Relaxed structures from a DFT study of GeH4 adsorbed on hydroxylated hexagonal La2O3(0001), with 10.0 OH per nm²

They can include metastable forms and reference structures, such as a clean host or a free molecule. Learned potentials proposed many of the starting structures, and made any amorphous part.

A slab (GeH16La36O60), relaxed in r2SCAN+rVV10 with the first 45 atoms held:
113
Lattice="11.7859 0 0 -5.893 10.2069 0 0 0 29" pbc="T T F"
O 1.963 1.134 5
O 5.891 1.134 5
O 9.82 1.134 5
O -0.001 4.536 5
O 3.927 4.536 5
O 7.856 4.536 5
O -1.966 7.938 5
O 1.963 7.938 5
O 5.891 7.938 5
La -0.001 2.267 5.603
La 3.928 2.267 5.603
La 7.856 2.267 5.603
La -1.965 5.67 5.603
La 1.963 5.67 5.603
La 5.892 5.67 5.603
La -3.93 9.072 5.603
La -0.001 9.072 5.603
La 3.928 9.072 5.603
O 3.926 0 7.106
O 7.855 0 7.106
O 11.784 0 7.106
O 1.962 3.402 7.106
O 5.891 3.402 7.106
O 9.82 3.402 7.106
O -0.002 6.805 7.106
O 3.926 6.805 7.106
O 7.855 6.805 7.106
La 1.96 1.131 8.585
La 5.888 1.131 8.585
La 9.817 1.131 8.585
La -0.005 4.533 8.585
La 3.924 4.533 8.585
La 7.853 4.533 8.585
La -1.969 7.936 8.585
La 1.96 7.936 8.585
La 5.888 7.936 8.585
O -0.004 2.265 9.241
O 3.924 2.265 9.241
O 7.853 2.265 9.241
O -1.968 5.668 9.241
O 1.96 5.668 9.241
O 5.889 5.668 9.241
O -3.933 9.07 9.241
O -0.004 9.07 9.241
O 3.924 9.07 9.241
O 1.886 1.15 11.037
O 5.872 1.057 11.01
O 9.893 1.185 11.046
O 5.886 7.934 10.963
O 3.968 4.57 11.117
O 7.779 4.567 11.081
O -1.896 7.87 11.114
O 1.947 7.919 11.132
O -0.006 4.554 11.24
La 3.892 2.216 11.677
La 7.848 2.215 11.695
La 2.031 5.649 11.743
La 5.888 5.779 11.733
La -3.942 9.051 11.724
La 0.001 9.086 11.669
La 3.99 9.118 11.744
La 0.004 2.257 11.799
La -2.065 5.628 11.752
O 5.81 2.781 13.227
O -5.67 9.868 13.247
O 2.403 3.164 13.304
O -4.014 7.094 13.292
O 4.059 7.307 13.31
O 3.641 0.11 13.372
O 8.153 0.264 13.398
O 9.165 3.259 13.355
H 5.878 3.658 13.686
O 0.058 8.708 14.009
O -1.612 5.845 14.121
O 1.74 5.825 14.112
O 5.848 5.198 14.237
O -0.124 2.34 14.398
La 1.865 1.159 14.61
La 5.908 7.791 14.739
La 5.847 0.803 14.807
La 3.669 4.557 14.832
La 8.076 4.753 14.808
La 9.571 1.442 14.909
La -1.956 7.993 14.927
La 2.122 8.013 14.89
La 0.041 4.613 15.173
O 3.983 2.203 15.7
O 7.334 2.562 15.742
O 4.37 9.45 15.738
O -4.079 9.332 15.879
O 3.933 6.621 16.194
O 0.094 6.893 16.279
O -1.928 3.664 16.393
O -3.824 6.661 16.352
O 1.705 9.972 16.371
H 3.692 2.348 16.608
O 1.979 3.924 16.589
H 3.954 9.35 16.602
O -1.125 9.651 16.568
H 7.453 2.337 16.671
H -4.034 8.768 16.658
H 0.171 1.525 16.932
H 1.01 9.82 17.026
H -1.857 10.104 16.996
H -0.018 7.362 17.111
H 3.92 6.65 17.154
H -2.114 3.687 17.334
H 8.016 6.495 17.297
H 1.971 4.347 17.453
H 2.347 1.188 18.121
Ge 0.836 1.286 18.278
H -5.577 10.19 18.877
H 0.503 2.444 19.212

A slab (GeH16La36O60), relaxed in r2SCAN+rVV10 with the first 45 atoms held:
113
Lattice="11.7859 0 0 -5.893 10.2069 0 0 0 29" pbc="T T F"
O 1.963 1.134 5
O 5.891 1.134 5
O 9.82 1.134 5
O -0.001 4.536 5
O 3.927 4.536 5
O 7.856 4.536 5
O -1.966 7.938 5
O 1.963 7.938 5
O 5.891 7.938 5
La -0.001 2.267 5.603
La 3.928 2.267 5.603
La 7.856 2.267 5.603
La -1.965 5.67 5.603
La 1.963 5.67 5.603
La 5.892 5.67 5.603
La -3.93 9.072 5.603
La -0.001 9.072 5.603
La 3.928 9.072 5.603
O 3.926 0 7.106
O 7.855 0 7.106
O 11.784 0 7.106
O 1.962 3.402 7.106
O 5.891 3.402 7.106
O 9.82 3.402 7.106
O -0.002 6.805 7.106
O 3.926 6.805 7.106
O 7.855 6.805 7.106
La 1.96 1.131 8.585
La 5.888 1.131 8.585
La 9.817 1.131 8.585
La -0.005 4.533 8.585
La 3.924 4.533 8.585
La 7.853 4.533 8.585
La -1.969 7.936 8.585
La 1.96 7.936 8.585
La 5.888 7.936 8.585
O -0.004 2.265 9.241
O 3.924 2.265 9.241
O 7.853 2.265 9.241
O -1.968 5.668 9.241
O 1.96 5.668 9.241
O 5.889 5.668 9.241
O -3.933 9.07 9.241
O -0.004 9.07 9.241
O 3.924 9.07 9.241
O 5.881 1.048 11.01
O 1.891 1.158 11.039
O 9.891 1.181 11.045
O 5.884 7.938 10.963
O 3.974 4.567 11.107
O 7.78 4.572 11.083
O -1.916 7.879 11.12
O 1.941 7.906 11.133
O -0.003 4.56 11.252
La 3.907 2.211 11.677
La 7.852 2.22 11.687
La 2.042 5.641 11.747
La 5.886 5.785 11.737
La -3.962 9.073 11.747
La -0.003 9.073 11.66
La 3.988 9.114 11.747
La 0.001 2.25 11.798
La -2.066 5.632 11.751
O 5.846 2.77 13.217
O 2.478 3.172 13.321
O 9.176 3.258 13.347
O -4.047 7.137 13.305
O 4.047 7.286 13.314
O 6.035 9.872 13.251
O 3.629 0.131 13.407
O 8.15 0.247 13.401
H 5.877 3.647 13.678
O 0.042 8.674 13.992
O 1.735 5.796 14.131
O -1.666 5.855 14.122
O 5.844 5.186 14.234
O -0.102 2.364 14.34
La 1.922 1.275 14.691
La 5.894 7.821 14.749
La 5.899 0.774 14.774
La 8.061 4.726 14.814
La 9.631 1.422 14.864
La 3.682 4.568 14.858
La -1.998 8.013 14.921
La 2.104 7.986 14.878
La -0.002 4.633 15.167
O 4.144 2.234 15.711
O 7.409 2.5 15.741
O 4.33 9.432 15.799
O -4.082 9.385 15.884
O 3.9 6.596 16.221
O 7.917 6.658 16.32
O 0.072 6.884 16.273
O 1.869 3.586 16.407
O -1.909 3.654 16.398
O 1.688 9.898 16.399
H 3.752 9.383 16.573
O -1.121 9.652 16.564
H 7.517 2.228 16.658
H 3.979 2.258 16.658
H -4.085 8.906 16.718
H 0.125 1.477 16.988
H 0.96 9.748 17.018
H -1.861 10.087 16.996
H -0.029 7.361 17.103
H 3.887 6.727 17.172
H 9.59 3.637 17.314
H 7.963 6.556 17.275
H 1.887 3.534 17.366
H 9.826 0.984 18.245
Ge -0.437 0.983 18.309
H 5.956 9.79 18.626
H 0.009 1.944 19.41

A slab (GeH16La36O60), relaxed in r2SCAN+rVV10 with the first 45 atoms held:
113
Lattice="11.7859 0 0 -5.893 10.2069 0 0 0 29" pbc="T T F"
O 1.963 1.134 5
O 5.891 1.134 5
O 9.82 1.134 5
O -0.001 4.536 5
O 3.927 4.536 5
O 7.856 4.536 5
O -1.966 7.938 5
O 1.963 7.938 5
O 5.891 7.938 5
La -0.001 2.267 5.603
La 3.928 2.267 5.603
La 7.856 2.267 5.603
La -1.965 5.67 5.603
La 1.963 5.67 5.603
La 5.892 5.67 5.603
La -3.93 9.072 5.603
La -0.001 9.072 5.603
La 3.928 9.072 5.603
O 3.926 0 7.106
O 7.855 0 7.106
O 11.784 0 7.106
O 1.962 3.402 7.106
O 5.891 3.402 7.106
O 9.82 3.402 7.106
O -0.002 6.805 7.106
O 3.926 6.805 7.106
O 7.855 6.805 7.106
La 1.96 1.131 8.585
La 5.888 1.131 8.585
La 9.817 1.131 8.585
La -0.005 4.533 8.585
La 3.924 4.533 8.585
La 7.853 4.533 8.585
La -1.969 7.936 8.585
La 1.96 7.936 8.585
La 5.888 7.936 8.585
O -0.004 2.265 9.241
O 3.924 2.265 9.241
O 7.853 2.265 9.241
O -1.968 5.668 9.241
O 1.96 5.668 9.241
O 5.889 5.668 9.241
O -3.933 9.07 9.241
O -0.004 9.07 9.241
O 3.924 9.07 9.241
O 5.881 1.048 11.01
O 1.891 1.157 11.04
O 9.891 1.181 11.045
O 5.885 7.937 10.963
O 3.974 4.567 11.108
O 7.78 4.572 11.083
O -1.916 7.879 11.12
O 1.941 7.906 11.133
O -0.003 4.56 11.252
La 3.907 2.211 11.678
La 7.852 2.22 11.687
La 2.042 5.641 11.747
La 5.886 5.785 11.737
La -3.962 9.073 11.747
La -0.003 9.073 11.66
La 3.988 9.114 11.747
La 0.001 2.25 11.798
La -2.065 5.632 11.751
O 5.847 2.77 13.216
O 2.479 3.171 13.323
O 9.176 3.258 13.347
O -4.047 7.137 13.306
O 4.047 7.286 13.314
O 6.035 9.87 13.251
O 3.63 0.13 13.408
O 8.15 0.248 13.401
H 5.878 3.646 13.678
O 0.043 8.673 13.992
O 1.735 5.795 14.131
O -1.666 5.855 14.122
O 5.844 5.187 14.234
O -0.102 2.363 14.34
La 1.922 1.276 14.693
La 5.894 7.821 14.748
La 5.9 0.774 14.773
La 8.061 4.727 14.815
La 9.63 1.422 14.864
La 3.683 4.567 14.858
La -1.997 8.013 14.921
La 2.105 7.985 14.878
La -0.002 4.632 15.166
O 4.146 2.235 15.711
O 7.409 2.501 15.741
O 4.33 9.431 15.8
O -4.082 9.385 15.885
O 3.899 6.595 16.222
O 7.92 6.659 16.322
O 0.073 6.883 16.273
O 1.867 3.579 16.405
O -1.909 3.655 16.398
O 1.689 9.897 16.399
H 3.75 9.383 16.572
O -1.12 9.652 16.563
H 7.517 2.231 16.659
H 3.985 2.256 16.659
H -4.085 8.903 16.718
H 0.125 1.474 16.998
H 0.96 9.748 17.018
H -1.861 10.086 16.996
H -0.029 7.36 17.102
H 3.888 6.728 17.173
H 9.593 3.639 17.316
H 7.966 6.555 17.276
H 1.889 3.528 17.363
H 9.811 0.976 18.23
Ge -0.452 0.973 18.31
H 5.936 9.777 18.624
H -0.017 1.926 19.423

A slab (GeH16La36O60), relaxed in r2SCAN+rVV10 with the first 45 atoms held:
113
Lattice="11.7859 0 0 -5.893 10.2069 0 0 0 29" pbc="T T F"
O 1.963 1.134 5
O 5.891 1.134 5
O 9.82 1.134 5
O -0.001 4.536 5
O 3.927 4.536 5
O 7.856 4.536 5
O -1.966 7.938 5
O 1.963 7.938 5
O 5.891 7.938 5
La -0.001 2.267 5.603
La 3.928 2.267 5.603
La 7.856 2.267 5.603
La -1.965 5.67 5.603
La 1.963 5.67 5.603
La 5.892 5.67 5.603
La -3.93 9.072 5.603
La -0.001 9.072 5.603
La 3.928 9.072 5.603
O 3.926 0 7.106
O 7.855 0 7.106
O 11.784 0 7.106
O 1.962 3.402 7.106
O 5.891 3.402 7.106
O 9.82 3.402 7.106
O -0.002 6.805 7.106
O 3.926 6.805 7.106
O 7.855 6.805 7.106
La 1.96 1.131 8.585
La 5.888 1.131 8.585
La 9.817 1.131 8.585
La -0.005 4.533 8.585
La 3.924 4.533 8.585
La 7.853 4.533 8.585
La -1.969 7.936 8.585
La 1.96 7.936 8.585
La 5.888 7.936 8.585
O -0.004 2.265 9.241
O 3.924 2.265 9.241
O 7.853 2.265 9.241
O -1.968 5.668 9.241
O 1.96 5.668 9.241
O 5.889 5.668 9.241
O -3.933 9.07 9.241
O -0.004 9.07 9.241
O 3.924 9.07 9.241
O 5.88 1.047 11.012
O 1.893 1.16 11.039
O 9.89 1.181 11.047
O 5.886 7.934 10.963
O 3.976 4.571 11.106
O 7.781 4.574 11.078
O -1.918 7.877 11.125
O 1.942 7.902 11.129
O -0.005 4.565 11.255
La 3.909 2.214 11.676
La 7.85 2.222 11.682
La 5.888 5.784 11.739
La -3.963 9.075 11.746
La 0 9.069 11.658
La 3.986 9.111 11.746
La 0.003 2.253 11.79
La -2.07 5.63 11.762
La 2.042 5.642 11.752
O 5.852 2.78 13.21
O 6.015 9.873 13.247
O 2.493 3.184 13.322
O 9.16 3.261 13.349
O -4.045 7.154 13.31
O 4.048 7.281 13.319
O 3.631 0.138 13.401
O 8.145 0.233 13.389
H 5.879 3.654 13.677
O 0.037 8.66 13.989
O -1.684 5.837 14.144
O 1.731 5.801 14.141
O 5.853 5.187 14.248
O -0.09 2.375 14.319
La 5.893 0.769 14.747
La 1.93 1.289 14.693
La 5.896 7.827 14.746
La 9.652 1.411 14.83
La 3.682 4.578 14.86
La 8.059 4.696 14.853
La -2.007 8.009 14.917
La 2.102 7.996 14.894
La -0.001 4.634 15.183
O 4.152 2.238 15.686
O 7.421 2.457 15.763
O 4.334 9.446 15.794
O -4.095 9.402 15.888
O 3.878 6.614 16.228
O -3.846 6.669 16.327
O 0.068 6.887 16.283
O 1.855 3.543 16.399
O -1.887 3.595 16.388
O 1.659 9.912 16.407
H 7.555 2.011 16.609
H 4.048 2.225 16.642
H 3.833 9.389 16.617
O -1.137 9.662 16.551
H -4.089 8.918 16.719
H 5.706 4.675 17.002
H 0.914 9.747 17.004
H -1.882 10.086 16.985
H -0.039 7.361 17.113
H 3.886 6.715 17.183
H 9.582 3.526 17.292
H -3.761 6.568 17.279
H 1.925 3.47 17.354
Ge 6.081 4.041 18.332
H 5.601 2.599 18.407
H 7.596 4.078 18.496
H 5.451 4.847 19.464
